Relaxed structures from a DFT study of an O vacancy near the interface of SiO2 on the polar faces of 4H-SiC

They can include metastable forms and reference structures, such as a clean host or a free molecule. Learned potentials proposed many of the starting structures, and made any amorphous part.

A reaction's end (C91H10O63Si120), relaxed in r2SCAN:
284
Lattice="11.0972 0 0 -0.4268 11.089 0 -0.8096 0.6209 25.9901" pbc="T T T"
C 4.077 4.637 0.491
C 4.955 1.634 0.627
C 3.187 7.63 0.614
C 7.979 1.051 0.72
C 1.902 2.387 0.746
C 0.989 5.31 0.713
C 6.173 6.867 0.689
C 8.291 9.035 0.685
C 2.334 10.568 0.745
C 10.866 0.119 0.751
C 10.03 3.061 0.773
C 7.049 3.896 0.767
C 9.202 6.076 0.798
C 0.199 8.296 0.79
C 5.32 9.82 0.772
Si 3.645 2.899 1.214
Si 2.771 5.858 1.156
Si 6.613 2.18 1.335
Si 5.753 5.134 1.282
Si 7.869 7.328 1.337
Si 4.893 8.089 1.321
Si 1.912 8.825 1.328
Si 7.049 10.328 1.255
Si 4.05 11.048 1.348
Si 1.474 0.667 1.367
Si 0.622 3.587 1.369
Si 8.754 4.326 1.375
Si -0.209 6.592 1.423
Si 9.997 9.507 1.362
Si 9.649 1.373 1.48
C 3.633 2.9 3.149
C 2.763 5.847 3.116
C 1.48 0.673 3.25
C 6.607 2.155 3.225
C 5.74 5.115 3.185
C 7.888 7.324 3.223
C 4.89 8.076 3.207
C 1.917 8.81 3.221
C 10.012 9.526 3.247
C 7.046 10.317 3.18
C 4.047 11.04 3.231
C 9.614 1.393 3.318
C 0.631 3.614 3.251
C 8.748 4.362 3.251
C -0.209 6.576 3.279
Si 3.196 1.182 3.846
Si 5.321 3.39 3.832
Si 2.353 4.128 3.81
Si 7.449 5.598 3.844
Si 4.46 6.344 3.814
Si 1.509 7.076 3.841
Si 6.603 8.575 3.826
Si 6.182 0.433 3.85
Si 0.222 1.9 3.91
Si 8.31 2.637 3.879
Si 10.457 4.848 3.882
Si 9.593 7.809 3.878
Si 3.618 9.311 3.855
Si 0.63 10.03 3.869
Si 8.738 10.756 3.887
C 6.177 0.42 5.747
C 5.32 3.383 5.737
C 2.351 4.127 5.727
C 7.449 5.598 5.739
C 4.461 6.345 5.722
C 1.501 7.076 5.742
C 6.598 8.568 5.729
C 3.191 1.176 5.753
C 0.208 1.9 5.788
C 8.305 2.635 5.764
C 10.451 4.852 5.764
C 9.593 7.81 5.764
C 3.615 9.307 5.753
C 0.629 10.033 5.768
C 8.732 10.758 5.772
Si 1.488 0.672 6.399
Si 9.586 1.398 6.382
Si 6.592 2.14 6.373
Si 3.619 2.895 6.382
Si 0.647 3.631 6.378
Si 8.735 4.364 6.369
Si 5.736 5.113 6.356
Si 2.769 5.846 6.377
Si -0.209 6.581 6.368
Si 7.872 7.33 6.357
Si 4.891 8.07 6.365
Si 1.914 8.802 6.384
Si 10.018 9.535 6.394
Si 7.022 10.281 6.389
Si 4.043 11.029 6.385
C 8.735 4.36 8.249
C 5.729 5.113 8.243
C -0.209 6.585 8.248
C 7.866 7.335 8.237
C 1.482 0.673 8.294
C 9.581 1.395 8.258
C 6.584 2.13 8.26
C 3.616 2.888 8.287
C 0.648 3.63 8.261
C 2.761 5.843 8.28
C 4.889 8.067 8.263
C 1.909 8.801 8.279
C 10.015 9.539 8.282
C 7.017 10.283 8.285
C 4.037 11.025 8.286
Si 6.995 3.86 8.841
Si 9.166 6.116 8.829
Si 7.877 0.922 8.916
Si 4.885 1.655 8.943
Si 1.912 2.404 8.93
Si 10.042 3.109 8.855
Si 4.035 4.61 8.921
Si 1.054 5.349 8.915
Si 6.166 6.833 8.886
Si 3.189 7.568 8.914
Si 0.201 8.304 8.905
Si 8.299 9.049 8.903
Si 5.309 9.788 8.92
Si 2.334 10.526 8.92
Si -0.661 11.269 8.912
C 10.05 3.097 10.72
C 6.984 3.849 10.695
C 9.162 6.12 10.682
C 7.876 0.926 10.83
C 1.905 2.41 10.843
C 4.034 4.609 10.834
C 1.048 5.344 10.831
C 6.163 6.83 10.784
C 3.187 7.568 10.821
C 0.192 8.298 10.801
C 8.293 9.047 10.8
C 5.304 9.787 10.827
C 2.326 10.527 10.814
C -0.669 11.276 10.809
C 4.877 1.653 10.879
Si 8.731 4.355 11.115
Si 1.471 0.676 11.427
Si 5.768 5.093 11.397
Si -0.26 6.564 11.412
Si 7.879 7.299 11.388
Si 1.897 8.801 11.431
Si 10.01 9.544 11.406
Si 7.015 10.283 11.44
Si 9.584 1.427 11.462
Si 6.603 2.165 11.463
Si 3.596 2.901 11.519
Si 0.601 3.622 11.473
Si 2.761 5.845 11.464
Si 4.893 8.059 11.457
Si 4.019 11.002 11.494
C 8.735 4.338 12.841
C 1.47 0.674 13.291
C 5.808 5.077 13.279
C -0.292 6.538 13.324
C 7.891 7.27 13.285
C 1.879 8.798 13.313
C 10.009 9.558 13.283
C 7.008 10.279 13.327
C 9.576 1.451 13.448
C 6.613 2.175 13.402
C 0.558 3.623 13.436
C 2.776 5.862 13.372
C 4.902 8.048 13.39
C 4.013 10.984 13.424
C 3.571 2.919 13.497
Si 7.626 5.437 13.81
Si 8.347 2.88 13.9
Si 10.187 4.793 13.874
Si 4.548 6.296 13.933
Si 1.419 7.077 13.917
Si 9.58 7.816 13.861
Si 6.631 8.521 13.931
Si 0.614 10.042 13.894
Si 8.713 10.776 13.938
Si 6.162 0.427 13.99
Si 3.15 1.142 14.009
Si 0.218 1.868 14.02
Si 5.34 3.412 13.983
Si 2.236 4.207 14.072
Si 3.564 9.217 14.052
C 8.708 4.411 15.167
H 1.269 7.164 15.369
O 9.48 7.958 15.5
O 6.066 0.413 15.609
O 2.926 1.002 15.644
O 5.504 3.625 15.614
O 4.795 6.162 15.562
O 6.897 8.546 15.572
O 0.664 10.184 15.556
O 8.68 10.503 15.573
O 0.411 1.633 15.682
O 1.968 4.545 15.68
O 3.389 8.944 15.672
Si 8.37 8.993 16.104
Si 1.504 0.524 16.293
H 8.684 4.452 16.253
Si 5.173 4.913 16.541
H 0.37 8.986 16.958
H 10.371 1.769 17.087
Si 2.39 5.2 17.119
O 2.493 6.819 17.139
Si 6.194 0.754 17.175
Si 3.23 8.28 17.17
O 7.399 1.821 17.331
O 3.853 4.583 17.413
O 4.84 1.449 17.739
O 6.249 5.256 17.692
O 8.588 8.939 17.682
O 4.731 8.123 17.762
O 9.967 1.525 17.931
O 0.098 8.939 17.894
H -0.857 9.146 17.879
O 6.079 10.439 17.938
O 1.089 11.412 17.889
O 2.43 9.245 18.173
O 1.467 4.669 18.337
Si 8.573 2.167 18.389
O 8.706 3.787 18.544
Si 5.581 9.103 18.727
O 8.842 6.498 18.765
Si 8.378 8.028 19.021
Si 1.276 10.15 19.005
Si 4.449 2.19 19.131
O 2.889 2.609 19.186
Si 5.814 4.995 19.279
O 6.808 8.216 19.324
O 5.395 3.448 19.432
Si 8.631 5.074 19.53
Si 1.825 3.729 19.627
H 4.777 5.916 19.734
O 8.15 1.44 19.77
O 4.686 9.55 19.966
O 9.346 8.695 20.099
O 0.452 3.052 20.158
O 7.151 5.174 20.177
O 4.776 1.136 20.295
O 2.304 10.598 20.298
O 9.728 4.894 20.696
Si -0.689 9.817 20.663
Si 3.882 10.734 20.699
O 2.424 4.614 20.876
Si 8.722 1.125 21.246
O 9.421 11.036 21.194
Si -0.561 3.622 21.302
O 9.493 2.478 21.731
O 1.077 6.685 21.734
O -0.083 9.071 21.999
O 7.397 0.816 22.166
Si 1.652 5.231 22.17
O 4.488 10.653 22.215
O 0.393 4.222 22.492
Si 0.245 7.673 22.715
Si 5.63 11.488 23.022
O 9.999 6.858 23.189
O 2.541 5.482 23.5
O 5.26 1.573 23.783
O 1.183 7.916 24.023
O 8.864 4.492 24.088
O 4.16 3.704 24.219
O 2.656 1.589 24.348
O 9.79 2.055 24.313
O 5.092 6 24.297
O 3.962 8.199 24.26
O 6.703 8.245 24.271
O 2.404 10.126 24.328
O 8.719 10.399 24.319
O 6.158 10.641 24.288
O 0.017 11.258 24.323
Si 9.624 5.916 24.447
Si 3.699 5.173 24.594
Si 4.12 2.199 24.721
Si 5.341 7.52 24.809
Si 2.465 8.57 24.753
Si 7.33 9.68 24.819
Si 1.519 11.333 24.89
Si 9.649 11.644 24.875
Si 8.819 3.148 25.031
O 7.465 2.159 25.311
O -0.068 5.683 25.27
O 8.581 6.791 25.342
H 1.008 3.018 25.64
H 6.268 4.504 25.662
H -0.631 8.868 25.685
H 4.478 10.451 25.669

A reaction's end (C91H10O63Si120), relaxed in r2SCAN:
284
Lattice="11.0972 0 0 -0.4268 11.089 0 -0.8096 0.6209 25.9901" pbc="T T T"
C 4.037 4.64 0.505
C 3.151 7.636 0.628
C 7.932 1.049 0.734
C 4.891 1.65 0.671
C 0.949 5.307 0.723
C 6.133 6.867 0.7
C 8.243 9.034 0.697
C 10.828 0.12 0.77
C 1.86 2.39 0.767
C 9.988 3.057 0.78
C 7.009 3.895 0.775
C 9.159 6.071 0.816
C 0.161 8.294 0.801
C 5.283 9.827 0.774
C 2.291 10.564 0.763
Si 2.733 5.862 1.165
Si 6.569 2.182 1.347
Si 3.595 2.911 1.25
Si 5.716 5.135 1.291
Si 7.83 7.327 1.348
Si 4.858 8.094 1.329
Si 1.873 8.823 1.344
Si 7.01 10.328 1.269
Si 1.436 0.668 1.383
Si 0.58 3.586 1.381
Si 8.714 4.322 1.389
Si -0.247 6.59 1.43
Si 9.958 9.504 1.371
Si 4.008 11.047 1.363
Si 9.609 1.371 1.492
C 2.738 5.848 3.122
C 6.58 2.156 3.235
C 3.603 2.906 3.171
C 5.715 5.115 3.192
C 7.863 7.323 3.231
C 4.867 8.078 3.213
C 1.892 8.809 3.231
C 7.021 10.317 3.189
C 4.021 11.039 3.241
C 1.455 0.673 3.262
C 9.588 1.393 3.327
C 0.604 3.614 3.26
C 8.722 4.359 3.261
C -0.234 6.575 3.284
C 9.986 9.524 3.254
Si 5.298 3.391 3.842
Si 2.326 4.132 3.821
Si 4.438 6.345 3.818
Si 1.486 7.075 3.847
Si 6.582 8.575 3.832
Si 6.159 0.433 3.858
Si 3.172 1.182 3.856
Si 0.198 1.9 3.918
Si 8.286 2.636 3.888
Si 10.433 4.848 3.889
Si 7.427 5.598 3.851
Si 9.571 7.808 3.883
Si 3.595 9.31 3.862
Si 0.607 10.029 3.877
Si 8.716 10.755 3.894
C 5.311 3.382 5.742
C 2.34 4.128 5.732
C 7.441 5.597 5.743
C 4.453 6.345 5.724
C 1.492 7.075 5.743
C 6.59 8.568 5.732
C 6.169 0.419 5.751
C 3.182 1.175 5.758
C 0.199 1.9 5.793
C 8.295 2.634 5.769
C 10.441 4.852 5.768
C 9.585 7.81 5.766
C 3.606 9.306 5.756
C 0.62 10.032 5.771
C 8.724 10.758 5.775
Si 1.481 0.671 6.401
Si 9.579 1.397 6.385
Si 6.586 2.139 6.376
Si 3.612 2.895 6.383
Si 0.639 3.631 6.38
Si 8.728 4.363 6.371
Si 5.73 5.112 6.357
Si 2.763 5.846 6.378
Si -0.215 6.58 6.368
Si 7.867 7.329 6.358
Si 4.886 8.069 6.365
Si 1.907 8.8 6.385
Si 10.011 9.534 6.396
Si 7.017 10.28 6.391
Si 4.037 11.028 6.386
C 8.742 4.359 8.249
C 5.737 5.11 8.239
C -0.202 6.583 8.245
C 7.876 7.334 8.234
C 1.488 0.673 8.291
C 9.587 1.393 8.259
C 6.591 2.128 8.259
C 3.622 2.888 8.283
C 0.653 3.63 8.259
C 2.769 5.842 8.276
C 4.899 8.065 8.26
C 1.916 8.799 8.275
C 10.021 9.537 8.281
C 7.026 10.282 8.282
C 4.044 11.024 8.283
Si 7.006 3.859 8.838
Si 9.176 6.115 8.828
Si 7.886 0.919 8.915
Si 4.894 1.656 8.936
Si 1.92 2.403 8.926
Si 10.051 3.108 8.854
Si 4.045 4.61 8.915
Si 1.065 5.348 8.911
Si 6.18 6.829 8.879
Si 3.201 7.567 8.908
Si 0.209 8.302 8.899
Si 8.308 9.047 8.902
Si 5.322 9.787 8.914
Si 2.343 10.526 8.912
Si -0.653 11.268 8.91
C 10.072 3.094 10.717
C 7.008 3.847 10.689
C 9.186 6.118 10.678
C 7.898 0.923 10.827
C 1.926 2.409 10.834
C 4.059 4.609 10.824
C 1.073 5.342 10.823
C 6.196 6.822 10.769
C 3.216 7.567 10.81
C 0.213 8.295 10.79
C 8.316 9.045 10.799
C 5.333 9.786 10.816
C 2.348 10.527 10.8
C -0.648 11.274 10.803
C 4.9 1.656 10.864
Si 8.755 4.354 11.11
Si 1.493 0.674 11.414
Si 5.795 5.09 11.387
Si -0.233 6.561 11.405
Si 7.906 7.296 11.388
Si 4.937 8.051 11.433
Si 1.92 8.798 11.408
Si 10.035 9.541 11.401
Si 7.042 10.28 11.443
Si 9.607 1.425 11.458
Si 6.628 2.164 11.453
Si 3.62 2.902 11.505
Si 0.625 3.621 11.465
Si 2.788 5.846 11.453
Si 4.047 11.004 11.469
C 8.769 4.337 12.835
C 1.504 0.673 13.274
C 5.845 5.074 13.268
C -0.249 6.533 13.311
C 7.935 7.266 13.287
C 4.976 8.038 13.346
C 1.917 8.796 13.28
C 10.048 9.554 13.274
C 7.051 10.279 13.335
C 9.611 1.449 13.441
C 6.647 2.175 13.387
C 0.593 3.624 13.427
C 2.816 5.862 13.358
C 4.057 10.985 13.389
C 3.606 2.919 13.476
Si 7.664 5.435 13.806
Si 8.382 2.878 13.892
Si 10.224 4.792 13.867
Si 4.59 6.298 13.909
Si 1.461 7.079 13.903
Si 9.629 7.81 13.856
Si 3.629 9.203 13.947
Si 0.656 10.036 13.884
Si 8.76 10.773 13.942
Si 6.201 0.43 13.975
Si 3.19 1.139 13.973
Si 0.252 1.868 14.005
Si 5.374 3.409 13.965
Si 6.697 8.522 13.954
Si 2.273 4.207 14.057
C 8.743 4.406 15.162
H 1.318 7.174 15.353
O 4.829 6.16 15.545
O 9.567 7.937 15.491
O 3.546 8.833 15.53
O 0.715 10.18 15.536
O 6.093 0.451 15.595
O 2.978 1.008 15.606
O 5.538 3.62 15.597
O 7.015 8.558 15.595
O 8.765 10.508 15.577
O 0.446 1.637 15.668
O 2.012 4.547 15.669
Si 8.508 8.995 16.138
Si 1.55 0.523 16.228
H 8.721 4.445 16.248
Si 5.215 4.908 16.522
Si 3.405 8.212 17.01
H 10.377 1.754 17.141
Si 2.435 5.2 17.105
O 2.554 6.826 17.13
Si 6.215 0.779 17.162
O 7.432 1.825 17.363
O 3.897 4.579 17.402
O 4.862 1.496 17.718
O 6.294 5.247 17.671
O 4.856 8.04 17.693
O 8.811 8.943 17.707
O 2.757 9.416 17.84
O 1.184 11.438 17.834
O 6.082 10.446 17.902
O 9.989 1.538 17.999
O 1.507 4.682 18.325
H -0.181 9.075 18.315
Si 8.587 2.179 18.441
O 8.724 3.803 18.583
Si 5.636 9.078 18.659
O 8.96 6.538 18.827
Si 1.683 10.167 18.756
Si 8.454 8.067 19.03
O 0.477 9.122 19.018
Si 4.49 2.224 19.123
O 2.935 2.655 19.243
O 6.864 8.192 19.213
Si 5.851 5.019 19.259
O 5.449 3.466 19.447
Si 1.846 3.773 19.644
Si 8.669 5.108 19.554
H 4.795 5.928 19.692
O 8.139 1.457 19.823
O 4.756 9.51 19.931
O 4.826 1.117 20.239
O 0.477 3.081 20.171
O 7.176 5.239 20.163
O 2.392 10.55 20.18
O 9.169 8.767 20.269
H -0.321 10.889 20.417
Si 3.965 10.714 20.646
O 9.728 4.889 20.744
O 2.398 4.706 20.879
Si 9.92 9.932 21.102
Si -0.548 3.618 21.322
Si 8.488 1.246 21.385
O 9.524 2.453 21.744
O 8.743 10.899 21.695
O 1.002 6.747 21.779
O 7.098 1.248 22.229
Si 1.613 5.293 22.182
O -0.315 9.108 22.211
O 4.466 10.662 22.189
O 0.397 4.232 22.511
Si 0.146 7.684 22.79
Si 5.515 11.555 23.067
O 9.928 6.813 23.216
O 2.51 5.535 23.51
O 5.075 1.468 23.944
O 8.81 4.46 24.094
O 1.118 7.932 24.073
O 4.086 3.703 24.226
O 6.186 10.654 24.212
O 9.721 2.023 24.321
O 5.052 5.998 24.312
O 3.915 8.202 24.272
O 6.654 8.242 24.286
O 2.367 10.144 24.338
O -0.034 11.235 24.335
O 2.516 1.638 24.409
O 8.713 10.347 24.389
Si 9.564 5.878 24.474
Si 3.652 5.184 24.606
Si 3.981 2.226 24.798
Si 5.294 7.519 24.823
Si 2.421 8.584 24.771
Si 7.292 9.672 24.827
Si 1.458 11.331 24.913
Si 9.606 11.625 24.901
Si 8.764 3.125 25.044
O 7.402 2.156 25.324
O -0.117 5.665 25.284
O 8.52 6.758 25.358
H 0.975 3.023 25.662
H 6.232 4.502 25.671
H -0.664 8.869 25.696
H 4.445 10.466 25.671

A reaction's end (C91H10O63Si120), relaxed in r2SCAN:
284
Lattice="11.0972 0 0 -0.4268 11.089 0 -0.8096 0.6209 25.9901" pbc="T T T"
C 4.065 4.642 0.497
C 4.939 1.64 0.635
C 3.175 7.634 0.614
C 7.968 1.056 0.719
C 1.89 2.39 0.749
C 0.978 5.314 0.713
C 6.162 6.871 0.69
C 8.282 9.037 0.689
C 10.851 0.124 0.757
C 10.02 3.066 0.773
C 7.037 3.9 0.767
C 9.191 6.079 0.798
C 0.189 8.3 0.793
C 5.309 9.824 0.775
C 2.326 10.57 0.755
Si 3.631 2.903 1.224
Si 2.759 5.862 1.16
Si 6.602 2.184 1.336
Si 5.742 5.138 1.285
Si 7.859 7.33 1.339
Si 4.882 8.093 1.322
Si 1.901 8.827 1.334
Si 7.04 10.331 1.257
Si 1.463 0.669 1.372
Si 0.611 3.59 1.37
Si 8.743 4.329 1.376
Si -0.22 6.595 1.425
Si 9.988 9.509 1.367
Si 4.04 11.05 1.356
Si 9.637 1.378 1.482
C 2.754 5.848 3.117
C 6.598 2.156 3.225
C 3.623 2.902 3.154
C 5.731 5.116 3.187
C 7.879 7.324 3.224
C 4.881 8.076 3.208
C 1.909 8.81 3.224
C 7.038 10.318 3.181
C 4.039 11.041 3.236
C 1.471 0.673 3.253
C 9.604 1.395 3.32
C 0.623 3.615 3.252
C 8.739 4.363 3.251
C -0.218 6.577 3.28
C 10.003 9.526 3.25
Si 5.312 3.39 3.834
Si 2.344 4.13 3.813
Si 7.441 5.599 3.846
Si 4.451 6.345 3.817
Si 1.5 7.076 3.844
Si 6.595 8.576 3.827
Si 6.175 0.434 3.854
Si 3.188 1.182 3.85
Si 0.213 1.901 3.912
Si 8.301 2.638 3.881
Si 10.448 4.849 3.883
Si 9.585 7.809 3.88
Si 3.61 9.311 3.858
Si 0.622 10.03 3.873
Si 8.73 10.756 3.889
C 6.171 0.418 5.749
C 5.314 3.381 5.738
C 2.345 4.126 5.729
C 7.443 5.596 5.74
C 4.455 6.344 5.723
C 1.495 7.074 5.743
C 6.591 8.566 5.73
C 3.185 1.174 5.755
C 0.202 1.898 5.789
C 8.298 2.633 5.764
C 10.444 4.85 5.764
C 9.586 7.808 5.765
C 3.609 9.305 5.755
C 0.623 10.03 5.77
C 8.725 10.756 5.773
Si 1.483 0.669 6.401
Si 9.58 1.397 6.383
Si 6.586 2.138 6.375
Si 3.614 2.893 6.384
Si 0.641 3.629 6.379
Si 8.729 4.362 6.369
Si 5.73 5.111 6.358
Si 2.764 5.844 6.38
Si -0.215 6.579 6.369
Si 7.865 7.328 6.359
Si 4.886 8.067 6.368
Si 1.909 8.799 6.388
Si 10.012 9.532 6.396
Si 7.016 10.278 6.391
Si 4.038 11.027 6.388
C 8.73 4.356 8.248
C 5.725 5.11 8.244
C -0.212 6.58 8.247
C 7.861 7.33 8.237
C 1.479 0.669 8.293
C 9.577 1.39 8.257
C 6.58 2.126 8.26
C 3.612 2.884 8.287
C 0.645 3.626 8.259
C 2.759 5.84 8.281
C 4.885 8.063 8.266
C 1.907 8.796 8.28
C 10.011 9.534 8.282
C 7.012 10.278 8.285
C 4.033 11.02 8.288
Si 6.991 3.856 8.84
Si 9.162 6.112 8.829
Si 7.873 0.916 8.916
Si 4.881 1.649 8.944
Si 1.909 2.398 8.931
Si 10.039 3.105 8.853
Si 4.032 4.605 8.923
Si 1.052 5.343 8.915
Si 6.162 6.829 8.891
Si 3.187 7.563 8.921
Si 0.198 8.299 8.904
Si 8.295 9.044 8.903
Si 5.306 9.782 8.925
Si 2.33 10.521 8.922
Si -0.664 11.265 8.911
C 10.049 3.092 10.715
C 6.981 3.844 10.693
C 9.159 6.115 10.679
C 7.875 0.919 10.827
C 1.904 2.402 10.842
C 4.033 4.601 10.835
C 1.049 5.335 10.828
C 6.161 6.824 10.79
C 3.189 7.561 10.83
C 0.193 8.29 10.797
C 8.291 9.041 10.798
C 5.302 9.779 10.832
C 2.322 10.518 10.815
C -0.67 11.271 10.804
C 4.876 1.644 10.877
Si 8.729 4.35 11.11
Si 1.468 0.668 11.429
Si 5.767 5.086 11.399
Si -0.259 6.555 11.406
Si 7.877 7.294 11.393
Si 1.895 8.792 11.435
Si 10.01 9.537 11.398
Si 7.014 10.275 11.443
Si 9.585 1.423 11.457
Si 6.603 2.158 11.458
Si 3.596 2.891 11.518
Si 0.6 3.613 11.471
Si 2.761 5.836 11.467
Si 4.896 8.054 11.475
Si 4.015 10.992 11.496
C 8.735 4.332 12.834
C 1.468 0.664 13.292
C 5.809 5.069 13.281
C -0.288 6.525 13.309
C 7.893 7.263 13.289
C 1.876 8.784 13.315
C 10.008 9.55 13.265
C 7.011 10.273 13.329
C 9.579 1.448 13.434
C 6.615 2.167 13.392
C 0.558 3.611 13.433
C 2.778 5.847 13.376
C 4.912 8.044 13.423
C 4.009 10.971 13.425
C 3.574 2.904 13.493
Si 7.631 5.431 13.808
Si 9.589 7.806 13.847
Si 8.35 2.873 13.892
Si 10.189 4.785 13.867
Si 4.55 6.286 13.94
Si 1.416 7.061 13.919
Si 0.607 10.027 13.901
Si 8.721 10.775 13.921
Si 6.162 0.419 13.975
Si 3.147 1.127 14.01
Si 0.216 1.856 14.025
Si 5.344 3.4 13.975
Si 6.655 8.52 13.969
Si 2.24 4.185 14.062
Si 3.553 9.205 14.066
C 8.712 4.404 15.159
H 1.263 7.129 15.369
O 9.53 7.943 15.476
O 6.046 0.421 15.594
O 2.919 0.982 15.647
O 5.52 3.604 15.607
O 4.789 6.14 15.571
O 6.983 8.568 15.602
O 0.644 10.165 15.55
O 8.727 10.531 15.551
O 0.4 1.614 15.693
O 1.98 4.48 15.68
O 3.339 8.935 15.693
Si 8.486 9.018 16.114
H 8.691 4.447 16.244
Si 1.49 0.484 16.274
Si 5.182 4.887 16.535
Si 6.23 0.767 17.146
Si 2.407 5.124 17.112
O 2.506 6.734 17.125
H 10.388 1.699 17.171
Si 3.128 8.239 17.165
O 7.452 1.821 17.263
O 3.874 4.519 17.418
O 6.26 5.26 17.674
O 8.789 9.008 17.665
O 4.898 1.48 17.754
O 4.616 8.197 17.815
O 6.112 10.447 17.896
O 1.111 11.383 17.885
O 9.982 1.531 18.035
O 2.099 9.047 18.132
O 1.494 4.589 18.343
Si 8.566 2.209 18.369
O 8.727 3.83 18.453
O 8.953 6.514 18.697
Si 5.656 9.092 18.672
Si 8.534 8.069 18.95
Si 1.327 10.183 19.036
Si 4.532 2.209 19.155
O 6.917 8.196 19.157
O 2.956 2.574 19.28
Si 5.868 5.034 19.271
O 5.436 3.491 19.466
Si 8.694 5.106 19.455
Si 1.879 3.709 19.658
H 4.835 5.957 19.732
O 8.033 1.596 19.767
O 4.87 9.546 19.995
O 7.226 5.225 20.13
O 9.481 8.642 20.095
O 0.525 2.982 20.213
O 2.471 10.575 20.227
O 4.901 1.138 20.297
O 9.781 4.853 20.625
Si -0.681 9.896 20.673
Si 4.046 10.726 20.683
H 0.71 1.284 20.926
O 2.427 4.636 20.892
O 9.152 10.935 21.008
Si 8.635 1.143 21.196
Si -0.55 3.603 21.301
H 1.343 11.35 21.389
O 0.401 11.573 21.473
O 9.543 2.415 21.698
O 1.058 6.701 21.731
O -0.076 9.105 21.997
O 7.353 0.888 22.18
Si 1.636 5.254 22.179
O 4.507 10.654 22.235
O 0.384 4.229 22.49
Si 0.223 7.698 22.705
Si 5.625 11.517 23.057
O 9.984 6.873 23.185
O 2.52 5.504 23.511
O 5.225 1.58 23.805
O 1.165 7.931 24.015
O 8.863 4.495 24.083
O 4.122 3.71 24.218
O 9.784 2.059 24.313
O 5.075 6.005 24.299
O 3.946 8.204 24.259
O 6.683 8.258 24.268
O 2.394 10.135 24.326
O 8.706 10.404 24.316
O 6.159 10.665 24.309
O 2.627 1.594 24.355
Si 9.612 5.927 24.445
O 0 11.237 24.36
Si 3.68 5.183 24.602
Si 4.086 2.211 24.738
Si 5.326 7.526 24.811
Si 2.449 8.576 24.752
Si 7.323 9.684 24.825
Si 1.504 11.332 24.906
Si 9.633 11.647 24.883
Si 8.813 3.153 25.032
O 7.458 2.164 25.309
O -0.08 5.695 25.268
O 8.562 6.793 25.339
H 0.999 3.019 25.644
H 6.257 4.507 25.662
H -0.64 8.874 25.688
H 4.463 10.456 25.672
